Relaxed structures from a DFT study of the L12 Al3Sc(111) / C11b WSi2(110) junction

They can include metastable forms and reference structures, such as a clean host or a free molecule. Learned potentials proposed many of the starting structures, and made any amorphous part.

The stack (60 Al, 20 Sc, 68 Si and 34 W atoms), relaxed in r2SCAN under constraints:
182
Lattice="11.7826 0 0 -5.917 10.1712 0 0 0 34" pbc="T T F"
Al 1.47 0.849 6.5
Al 4.415 0.849 6.5
Al 7.361 0.849 6.5
Al 10.307 0.849 6.5
Sc -0.009 3.392 6.5
Al 2.936 3.392 6.5
Sc 5.882 3.392 6.5
Al 8.827 3.392 6.5
Al -1.489 5.935 6.5
Al 1.457 5.935 6.5
Al 4.403 5.935 6.5
Al 7.348 5.935 6.5
Sc -2.968 8.478 6.5
Al -0.022 8.478 6.5
Sc 2.923 8.478 6.5
Al 5.869 8.478 6.5
Al -0.005 1.697 8.843
Sc 2.941 1.697 8.843
Al 5.886 1.697 8.843
Sc 8.832 1.697 8.843
Al -1.484 4.239 8.843
Al 1.461 4.239 8.843
Al 4.407 4.239 8.843
Al 7.353 4.239 8.843
Al -2.963 6.782 8.843
Sc -0.018 6.782 8.843
Al 2.928 6.782 8.843
Sc 5.873 6.782 8.843
Al -4.443 9.325 8.843
Al -1.497 9.325 8.843
Al 1.449 9.325 8.843
Al 4.394 9.325 8.843
Sc -0.008 0.013 11.185
Al 8.834 0.009 11.191
Al 4.416 2.54 11.179
Al 7.374 2.542 11.218
Al -1.486 2.557 11.222
Al 1.45 2.555 11.201
Al -0.026 5.09 11.233
Sc 2.909 5.088 11.235
Al 5.876 5.076 11.182
Al -4.424 7.634 11.168
Al -1.479 7.611 11.223
Al 1.44 7.609 11.211
Al 4.389 7.627 11.179
Al -2.958 10.163 11.172
Sc -0.003 10.15 11.229
Sc -2.949 5.096 11.269
Al 1.452 0.835 13.488
Al 4.458 0.806 13.476
Al 10.277 0.876 13.543
Al 2.921 3.369 13.511
Al 4.344 5.905 13.54
Al 7.308 5.955 13.522
Sc -3 8.481 13.533
Sc 2.926 8.484 13.527
Al 5.838 8.523 13.459
Al 7.384 0.857 13.579
Sc -0.055 3.378 13.639
Sc 5.859 3.388 13.555
Al 8.812 3.423 13.638
Al -0.005 8.419 13.612
Al 1.401 5.928 13.659
Al -1.528 5.921 13.754
Sc 3.056 1.547 15.743
Sc 5.802 6.925 15.739
Al -1.313 9.342 15.794
Al 4.332 9.34 15.793
Al 0.011 1.566 15.855
Al 5.967 1.7 15.868
Al 1.521 3.992 15.926
Al 7.232 4.389 15.874
Al 2.912 6.725 15.866
Al -4.455 9.371 15.943
Sc 8.895 1.713 16.047
Al 4.41 4.198 15.975
Al -3.129 6.975 16.002
Al 1.512 9.294 16.045
Sc -0.101 6.733 16.254
Al -1.394 4.167 16.429
Si 4.58 0.863 18.036
Si 8.132 3.591 18.124
Si 4.5 7.654 18.074
Si 7.073 8.052 18.126
W 5.462 10.042 18.088
Si 2.059 0.445 18.176
W 7.045 1.265 18.245
Si 0.3 2.37 18.244
W 2.835 2.916 18.184
Si 5.489 3.232 18.204
Si 1.023 4.9 18.207
Si 3.638 5.316 18.162
W 6.364 5.62 18.153
W -2.263 8.64 18.164
Si 0.211 8.981 18.214
Si 2.949 9.706 18.186
Si -2.73 6.096 18.279
W 2.028 7.242 18.279
Si 6.668 0.121 20.446
Si -0.094 1.108 20.368
Si 2.466 1.609 20.408
W 4.974 2.081 20.438
Si 7.546 2.524 20.385
W 0.759 3.548 20.437
Si 3.303 4.035 20.409
Si 5.85 4.486 20.402
W 8.388 4.956 20.425
Si 1.594 5.993 20.418
W 4.175 6.439 20.423
Si 6.683 6.906 20.387
Si -2.571 7.413 20.397
Si 2.455 8.4 20.445
Si 4.983 8.86 20.383
W -4.291 9.349 20.421
Si -1.765 9.829 20.396
W 9.217 0.619 20.499
Si -1.734 3.047 20.461
Si -0.901 5.463 20.468
W -0.09 7.894 20.522
Si 2.044 0.378 22.694
Si 4.571 0.872 22.708
W 7.094 1.355 22.728
Si 9.624 1.831 22.72
Si 0.356 2.319 22.708
W 2.875 2.813 22.704
Si 5.408 3.281 22.693
Si 7.941 3.765 22.717
W -1.323 4.256 22.74
Si 1.198 4.748 22.721
Si 3.731 5.237 22.698
W 6.264 5.704 22.699
Si -3.004 6.193 22.708
Si -0.488 6.683 22.728
W 2.046 7.162 22.732
Si 4.566 7.645 22.699
Si -4.696 8.137 22.695
W -2.187 8.621 22.724
Si 0.344 9.095 22.706
Si 2.877 9.594 22.7
W 5.402 10.067 22.721
Si 6.685 0.148 24.992
W 9.206 0.625 24.992
Si -0.055 1.102 24.992
Si 2.473 1.601 24.992
W 4.994 2.078 24.992
Si 7.516 2.556 24.992
Si -1.738 3.054 24.992
W 0.783 3.531 24.992
Si 3.304 4.009 24.992
Si 5.832 4.507 24.992
W 8.354 4.984 24.992
Si -0.908 5.462 24.992
Si 1.621 5.96 24.992
W 4.142 6.437 24.992
Si 6.663 6.915 24.992
Si -2.591 7.413 24.992
W -0.07 7.89 24.992
Si 2.451 8.368 24.992
Si 4.98 8.866 24.992
W -4.282 9.344 24.992
Si -1.761 9.821 24.992
Si 2.051 0.376 27.275
Si 4.579 0.875 27.275
W 7.1 1.352 27.275
Si 9.621 1.829 27.275
Si 0.367 2.328 27.275
W 2.889 2.805 27.275
Si 5.41 3.282 27.275
Si 7.938 3.781 27.275
W -1.323 4.258 27.275
Si 1.198 4.735 27.275
Si 3.727 5.234 27.275
W 6.248 5.711 27.275
Si -3.014 6.188 27.275
Si -0.485 6.687 27.275
W 2.036 7.164 27.275
Si 4.557 7.641 27.275
Si -4.697 8.14 27.275
W -2.176 8.617 27.275
Si 0.345 9.094 27.275
Si 2.874 9.593 27.275
W 5.395 10.07 27.275

One of the parted halves (60 Al and 20 Sc atoms), relaxed in r2SCAN with the first 32 atoms held:
80
Lattice="11.7826 0 0 -5.917 10.1712 0 0 0 34" pbc="T T F"
Al 1.47 0.849 6.5
Al 4.415 0.849 6.5
Al 7.361 0.849 6.5
Al 10.307 0.849 6.5
Sc -0.009 3.392 6.5
Al 2.936 3.392 6.5
Sc 5.882 3.392 6.5
Al 8.827 3.392 6.5
Al -1.489 5.935 6.5
Al 1.457 5.935 6.5
Al 4.403 5.935 6.5
Al 7.348 5.935 6.5
Sc -2.968 8.478 6.5
Al -0.022 8.478 6.5
Sc 2.923 8.478 6.5
Al 5.869 8.478 6.5
Al -0.005 1.697 8.843
Sc 2.941 1.697 8.843
Al 5.886 1.697 8.843
Sc 8.832 1.697 8.843
Al -1.484 4.239 8.843
Al 1.461 4.239 8.843
Al 4.407 4.239 8.843
Al 7.353 4.239 8.843
Al -2.963 6.782 8.843
Sc -0.018 6.782 8.843
Al 2.928 6.782 8.843
Sc 5.873 6.782 8.843
Al -4.443 9.325 8.843
Al -1.497 9.325 8.843
Al 1.449 9.325 8.843
Al 4.394 9.325 8.843
Sc -0.001 0.001 11.209
Al 2.945 0.005 11.204
Sc 5.891 0.001 11.209
Al 8.836 0.005 11.204
Al 1.47 2.541 11.204
Al 4.407 2.541 11.204
Al 7.361 2.541 11.205
Al 10.299 2.541 11.204
Sc -2.959 5.086 11.209
Al -0.014 5.091 11.204
Sc 2.932 5.086 11.208
Al 5.878 5.091 11.204
Al -1.489 7.627 11.205
Al 1.449 7.626 11.204
Al 4.402 7.627 11.205
Al 7.34 7.626 11.204
Sc -0.01 3.391 13.542
Sc 5.881 3.391 13.542
Sc -2.968 8.477 13.542
Sc 2.923 8.477 13.542
Al 1.443 0.832 13.585
Al 4.444 0.832 13.583
Al 7.334 0.832 13.585
Al 10.335 0.832 13.583
Al 2.936 3.42 13.586
Al 8.827 3.42 13.586
Al -1.516 5.918 13.585
Al 1.485 5.918 13.583
Al 4.376 5.917 13.585
Al 7.377 5.918 13.583
Al -0.023 8.506 13.586
Al 5.868 8.506 13.586
Sc 2.944 1.691 15.864
Sc 8.835 1.691 15.864
Sc -0.014 6.776 15.864
Sc 5.877 6.776 15.864
Al 0 1.651 16.011
Al 5.891 1.651 16.011
Al -1.525 4.257 16.004
Al 1.504 4.253 16.008
Al 4.367 4.256 16.004
Al 7.395 4.253 16.009
Al -2.958 6.737 16.011
Al 2.933 6.736 16.011
Al -4.484 9.342 16.004
Al -1.454 9.339 16.008
Al 1.408 9.342 16.004
Al 4.436 9.339 16.009

One of the parted halves (70 Si and 35 W atoms), relaxed in r2SCAN with the first 42 atoms held:
105
Lattice="11.7826 0 0 -5.917 10.1712 0 0 0 34" pbc="T T F"
Si 3.543 0.123 25.164
W 6.064 0.6 25.164
Si 8.585 1.077 25.164
Si -0.669 1.576 25.164
W 1.852 2.053 25.164
Si 4.373 2.53 25.164
Si 6.902 3.029 25.164
W 9.423 3.506 25.164
Si 0.161 3.983 25.164
Si 2.69 4.482 25.164
W 5.211 4.959 25.164
Si 7.732 5.436 25.164
Si -1.522 5.935 25.164
W 0.999 6.412 25.164
Si 3.52 6.889 25.164
Si 6.049 7.388 25.164
W -3.212 7.865 25.164
Si -0.691 8.342 25.164
Si 1.837 8.841 25.164
W 4.358 9.318 25.164
Si -4.903 9.795 25.164
Si 10.691 0.35 27.447
Si 1.437 0.849 27.447
W 3.958 1.326 27.447
Si 6.479 1.803 27.447
Si 9.007 2.302 27.447
W -0.254 2.779 27.447
Si 2.267 3.256 27.447
Si 4.796 3.755 27.447
W 7.317 4.232 27.447
Si -1.945 4.709 27.447
Si 0.584 5.208 27.447
W 3.105 5.685 27.447
Si 5.626 6.162 27.447
Si -3.628 6.661 27.447
W -1.107 7.138 27.447
Si 1.415 7.615 27.447
Si 3.943 8.114 27.447
W 6.464 8.591 27.447
Si -2.797 9.068 27.447
Si -0.269 9.567 27.447
W 2.252 10.044 27.447
Si 10.684 0.332 18.273
Si 1.441 0.87 18.273
Si 6.473 1.785 18.273
Si 9.011 2.323 18.273
Si 2.261 3.238 18.273
Si 4.8 3.776 18.273
Si -1.951 4.691 18.273
Si 0.588 5.229 18.273
Si 5.62 6.144 18.273
Si -3.624 6.682 18.273
Si 1.408 7.597 18.273
Si 3.947 8.135 18.272
Si -2.803 9.05 18.273
Si -0.265 9.588 18.273
W 3.957 1.328 18.431
W -0.255 2.781 18.431
W 7.315 4.234 18.431
W 3.104 5.687 18.431
W -1.108 7.14 18.431
W 6.463 8.593 18.431
W 2.251 10.046 18.431
Si 3.541 0.122 20.578
W 6.063 0.601 20.631
Si 8.584 1.079 20.579
Si -0.671 1.576 20.578
W 1.851 2.054 20.631
Si 4.373 2.532 20.579
Si 6.9 3.029 20.578
W 9.422 3.507 20.631
Si 0.161 3.985 20.579
Si 2.688 4.482 20.578
W 5.21 4.96 20.631
Si 7.732 5.438 20.579
Si -1.524 5.935 20.578
W 0.998 6.413 20.631
Si 3.52 6.891 20.578
Si 6.047 7.388 20.579
W -3.214 7.866 20.631
Si -0.692 8.344 20.579
Si 1.836 8.841 20.579
W 4.357 9.319 20.631
Si -4.903 9.797 20.579
Si 10.693 0.358 22.878
Si 1.434 0.842 22.878
W 3.957 1.327 22.895
Si 6.481 1.812 22.878
Si 9.004 2.295 22.878
W -0.255 2.78 22.895
Si 2.269 3.264 22.878
Si 4.793 3.748 22.878
W 7.316 4.233 22.895
Si -1.942 4.717 22.878
Si 0.581 5.201 22.878
W 3.104 5.686 22.895
Si 5.628 6.171 22.878
Si -3.631 6.654 22.878
W -1.107 7.139 22.895
Si 1.417 7.624 22.878
Si 3.94 8.107 22.878
W 6.464 8.592 22.895
Si -2.795 9.077 22.878
Si -0.272 9.56 22.878
W 2.252 10.045 22.895
